Relaxed point defects in Al2SnMgAs4 (I-4)

Each is one defect in a periodic cell, named by the atoms that it adds and removes. Nearby atoms may have rearranged, and its site needn't be the most stable one. Unless it was free, the lattice is the bulk crystal's, which may come from another functional.

One interstitial H atom (Al8As16HMg4Sn4), relaxed in r2SCAN with the lattice free:
33
Lattice="5.9644 5.9194 -0.0079 5.895 -5.85 0.0065 -0.1028 -17.6398 -11.6767" pbc="T T T"
As 4.75 -13.29 -10.46
As 7.119 -16.08 -10.269
As 4.449 -19.043 -10.236
As 1.175 -16.244 -10.222
H 3.829 -12.202 -9.927
Mg 8.799 -11.701 -8.807
Al 5.819 -8.799 -8.838
Al 5.871 -14.643 -8.685
Mg 2.608 -11.514 -8.523
As 10.27 -10.084 -7.385
As 7.319 -7.484 -7.378
As 7.375 -13.293 -7.321
As 4.369 -10.1 -7.327
Al 8.823 -8.757 -5.879
Sn 5.85 -5.845 -5.863
Sn 5.859 -11.714 -5.846
Al 2.902 -8.787 -5.819
As 7.465 -10.2 -4.387
As 4.252 -7.331 -4.356
As 10.191 -7.297 -4.424
As 7.487 -4.344 -4.399
Al 2.887 -5.846 -2.956
Al 8.871 -5.808 -2.991
Mg 5.882 -2.884 -2.973
Mg 5.844 -8.793 -2.931
As 4.408 -4.5 -1.556
As 1.503 -1.344 -1.605
As 7.322 -1.247 -1.575
As 4.404 1.405 -1.542
Al 5.995 -5.779 -0.179
Al 5.866 0.063 -0.073
Sn 2.954 -2.899 -0.039
Sn 8.744 -2.891 -0.026
